Relaxed structures: Sr3Pd7Al2

One point defect at a time was put into Sr3Pd7Al2: Pd-on-Al antisite; Sr vacancy (16-fold site); Al-on-Sr antisite (16-fold site). The perfect cell has 36 atoms. Its lattice was held, and the atoms relaxed.

Sr3Pd7Al2 (C2/m), relaxed in r2SCAN:
{"group": "C2/m", "cell": {"a": 9.832, "b": 5.676, "c": 9.004, "beta": 111.34}, "sites": [["Al", "4i", 0.1682, 0.5, 0.003], ["Pd", "2d", 0, 0.5, 0.5], ["Pd", "4i", 0.0739, 0.5, 0.2258], ["Pd", "8j", 0.1739, 0.252, 0.7737], ["Sr", "2a", 0, 0, 0], ["Sr", "4i", 0.1407, 0, 0.422]]}

Sr3Pd7Al2 (C2/m), relaxed in PBEsol:
{"group": "C2/m", "cell": {"a": 9.734, "b": 5.62, "c": 8.935, "beta": 111.29}, "sites": [["Al", "4i", 0.1677, 0.5, 0.002], ["Pd", "2d", 0, 0.5, 0.5], ["Pd", "4i", 0.075, 0.5, 0.2282], ["Pd", "8j", 0.1733, 0.2515, 0.7714], ["Sr", "2a", 0, 0, 0], ["Sr", "4i", 0.1408, 0, 0.4222]]}

A neutral Pd-on-Al antisite in Sr3Pd7Al2 (C2/m), 36-atom cell, relaxed in r2SCAN:
36
Lattice="2.8381 1.6386 8.3866 -8.5144 -4.9158 0 0 -9.8316 0" pbc="T T T"
Sr -5.685 -9.749 0.009
Al -8.469 -8.167 0.024
Al -2.903 -8.152 0.012
Pd -5.629 -6.527 0.019
Sr -8.447 -4.965 0.009
Al -5.673 -3.354 0.012
Pd -7.1 -12.289 1.858
Pd -4.256 -12.281 1.866
Pd -2.84 -9.836 1.858
Pd -1.411 -7.377 1.866
Pd -0.003 -4.933 1.866
Pd -1.435 -2.452 1.866
Pd -7.125 -7.391 2.047
Pd -4.227 -7.398 2.084
Pd -5.682 -4.878 2.084
Sr -2.832 -4.912 3.5
Sr -5.674 -9.845 3.553
Sr -0.01 -9.823 3.553
Pd -2.84 -11.428 4.155
Pd -5.714 -6.576 4.248
Pd 0.036 -6.577 4.155
Sr -0.002 -3.278 4.836
Sr -2.842 -8.183 4.864
Sr -5.67 -3.285 4.864
Pd -1.4 -5.739 6.339
Pd -2.833 -3.259 6.339
Pd -4.266 -5.74 6.395
Pd -4.237 -10.661 6.498
Pd -1.438 -10.657 6.493
Pd -5.682 -8.181 6.521
Pd 0.002 -8.17 6.498
Pd 1.405 -5.749 6.493
Pd 1.427 -0.83 6.521
Al -5.675 -9.848 8.354
Al -0.014 -9.823 8.354
Sr -0.057 -3.31 8.363

A neutral Pd-on-Al antisite in Sr3Pd7Al2 (C2/m), 36-atom cell, relaxed in PBEsol:
36
Lattice="2.8098 1.6223 8.325 -8.4295 -4.8668 0 0 -9.7335 0" pbc="T T T"
Sr -5.629 -9.667 0.011
Al -8.366 -8.074 0.018
Al -2.897 -8.056 0.004
Pd -5.568 -6.459 0.017
Sr -8.377 -4.908 0.011
Al -5.615 -3.348 0.004
Pd -7.025 -12.171 1.861
Pd -4.216 -12.161 1.871
Pd -2.814 -9.732 1.861
Pd -1.401 -7.304 1.871
Pd 0.001 -4.88 1.871
Pd -1.416 -2.426 1.871
Pd -7.046 -7.313 2.041
Pd -4.192 -7.321 2.082
Pd -5.626 -4.837 2.082
Sr -5.618 -9.746 3.532
Sr -0.01 -9.726 3.532
Sr -2.803 -4.863 3.475
Pd -2.812 -11.314 4.123
Pd 0.035 -6.512 4.123
Pd -5.657 -6.51 4.221
Sr -2.813 -8.103 4.828
Sr -5.614 -3.251 4.828
Sr -0.002 -3.246 4.8
Pd -4.216 -5.678 6.335
Pd -1.394 -5.678 6.274
Pd -2.804 -3.234 6.274
Pd -4.197 -10.558 6.433
Pd -1.423 -10.552 6.427
Pd -0.003 -8.089 6.433
Pd 1.39 -5.689 6.427
Pd -5.622 -8.101 6.458
Pd 1.413 -0.818 6.458
Al -5.62 -9.751 8.3
Al -0.015 -9.725 8.3
Sr -0.04 -3.268 8.302

A neutral Sr vacancy (16-fold site) in Sr3Pd7Al2 (C2/m), 36-atom cell, relaxed in r2SCAN:
35
Lattice="2.8381 1.6386 8.3866 -8.5144 -4.9158 0 0 -9.8316 0" pbc="T T T"
Al -2.823 -8.174 0.001
Al -5.652 -3.273 0.001
Al -0.073 -3.319 0.013
Sr -2.855 -4.925 0.798
Pd -7.088 -12.284 1.854
Pd -4.267 -12.199 1.866
Pd -2.83 -9.829 1.854
Pd -7.123 -7.39 1.857
Pd -4.332 -7.437 1.862
Pd -1.346 -7.428 1.866
Pd -5.768 -4.95 1.862
Pd 0.053 -4.947 1.905
Pd -1.42 -2.397 1.905
Sr -5.678 -9.837 3.589
Sr -0.006 -9.83 3.589
Pd -2.835 -11.327 4.184
Pd -5.798 -6.625 4.169
Pd 0.125 -6.624 4.184
Sr -2.839 -7.715 4.633
Sr -5.263 -3.517 4.633
Sr -0.271 -3.433 4.894
Pd -4.234 -10.622 6.486
Pd -1.445 -10.613 6.479
Pd -5.716 -8.187 6.47
Pd 0.037 -8.187 6.486
Pd -4.299 -5.759 6.546
Pd -1.399 -5.755 6.53
Pd 1.439 -5.777 6.479
Pd -2.845 -3.25 6.53
Pd 1.405 -0.857 6.47
Sr -5.681 -13.105 8.294
Al -5.691 -9.803 8.339
Sr -2.837 -8.199 8.294
Al 0.018 -0.027 8.339
Al -2.837 -4.915 8.353

A neutral Sr vacancy (16-fold site) in Sr3Pd7Al2 (C2/m), 36-atom cell, relaxed in PBEsol:
35
Lattice="2.8098 1.6223 8.325 -8.4295 -4.8668 0 0 -9.7335 0" pbc="T T T"
Al -0.058 -3.278 0.007
Sr -2.823 -4.874 0.693
Pd -7.018 -12.164 1.867
Pd -4.221 -12.095 1.876
Pd -2.804 -9.73 1.867
Pd -7.047 -7.313 1.871
Pd -4.275 -7.347 1.872
Pd -1.346 -7.342 1.876
Pd -5.691 -4.895 1.872
Pd 0.042 -4.892 1.907
Pd -1.406 -2.384 1.907
Sr -5.623 -9.736 3.556
Sr -0.004 -0.001 3.556
Pd -5.727 -6.551 4.144
Pd -2.808 -11.23 4.155
Pd 0.11 -6.55 4.155
Sr -2.81 -7.694 4.623
Sr -5.258 -3.453 4.623
Sr -0.253 -3.391 4.838
Pd -4.194 -10.516 6.417
Pd -1.427 -10.508 6.414
Pd -5.657 -8.108 6.409
Pd 0.035 -8.107 6.417
Pd 1.426 -5.715 6.414
Pd 1.389 -0.845 6.409
Pd -4.251 -5.699 6.469
Pd -1.387 -5.696 6.457
Pd -2.816 -3.221 6.457
Sr -5.623 -12.975 8.249
Sr -2.809 -8.116 8.249
Al -5.627 -9.712 8.29
Al 0.013 -6.474 8.321
Al -2.811 -4.867 8.298
Al -2.791 -1.618 8.321
Al 0.014 -0.017 8.29

A neutral Al-on-Sr antisite (16-fold site) in Sr3Pd7Al2 (C2/m), 36-atom cell, relaxed in r2SCAN:
36
Lattice="2.8381 1.6386 8.3866 -8.5144 -4.9158 0 0 -9.8316 0" pbc="T T T"
Sr -8.501 -14.726 0.015
Al -5.639 -13.084 0.047
Sr -5.651 -9.83 0.015
Al -2.798 -8.173 0.047
Sr -2.779 -4.882 0.061
Pd -7.092 -12.284 1.898
Pd -2.832 -9.832 1.898
Pd -7.063 -7.355 1.91
Pd -4.229 -7.336 1.909
Pd -5.63 -4.911 1.909
Pd 0.054 -4.898 1.859
Pd -1.377 -2.42 1.859
Pd -1.438 -7.227 1.953
Pd -4.14 -2.547 1.953
Al -3.551 -5.327 3.341
Sr -5.685 -9.775 3.573
Sr 0.045 -0.036 3.573
Pd -2.829 -11.362 4.207
Pd 0.098 -6.601 4.207
Pd -5.667 -6.549 4.209
Sr -0.419 -3.519 4.684
Sr -2.763 -8.109 4.835
Sr -5.566 -3.254 4.835
Pd -4.214 -5.71 6.394
Pd -4.207 -10.605 6.511
Pd -5.686 -8.172 6.495
Pd 0.065 -8.173 6.511
Pd -1.394 -5.773 6.531
Pd 1.432 -5.724 6.509
Pd -2.858 -3.236 6.531
Pd -1.403 -0.814 6.509
Pd 1.432 -0.839 6.495
Al -5.65 -9.83 8.378
Al 0.014 -9.81 8.378
Al -5.59 -6.505 8.363
Al -2.852 -4.924 8.367

A neutral Al-on-Sr antisite (16-fold site) in Sr3Pd7Al2 (C2/m), 36-atom cell, relaxed in PBEsol:
36
Lattice="2.8098 1.6223 8.325 -8.4295 -4.8668 0 0 -9.7335 0" pbc="T T T"
Sr -8.42 -14.584 0.008
Al -8.411 -11.351 0
Al -2.797 -11.342 0
Sr -5.601 -9.733 0.008
Al -2.792 -8.088 0.029
Al -5.591 -3.24 0.029
Sr -2.76 -4.838 0.072
Pd -7.02 -12.162 1.9
Pd -2.803 -9.732 1.9
Pd -6.992 -7.281 1.911
Pd -4.18 -7.25 1.925
Pd -5.558 -4.862 1.925
Pd 0.024 -4.851 1.885
Pd -1.379 -2.42 1.885
Pd -1.431 -7.169 1.953
Pd -4.114 -2.522 1.953
Al -3.396 -5.205 3.362
Sr -5.619 -9.698 3.529
Sr 0.031 -0.017 3.529
Pd -2.8 -11.291 4.172
Pd -5.595 -6.475 4.174
Pd 0.061 -6.513 4.172
Sr -0.291 -3.412 4.7
Sr -2.758 -8.052 4.799
Sr -5.542 -3.23 4.799
Pd -4.179 -5.657 6.339
Pd -4.179 -10.514 6.441
Pd -5.63 -8.096 6.424
Pd 0.045 -8.096 6.441
Pd -1.393 -5.704 6.429
Pd 1.414 -5.669 6.439
Pd -2.826 -3.222 6.429
Pd -1.393 -0.808 6.439
Pd 1.413 -0.828 6.424
Al -5.55 -6.449 8.307
Al -2.812 -4.868 8.308
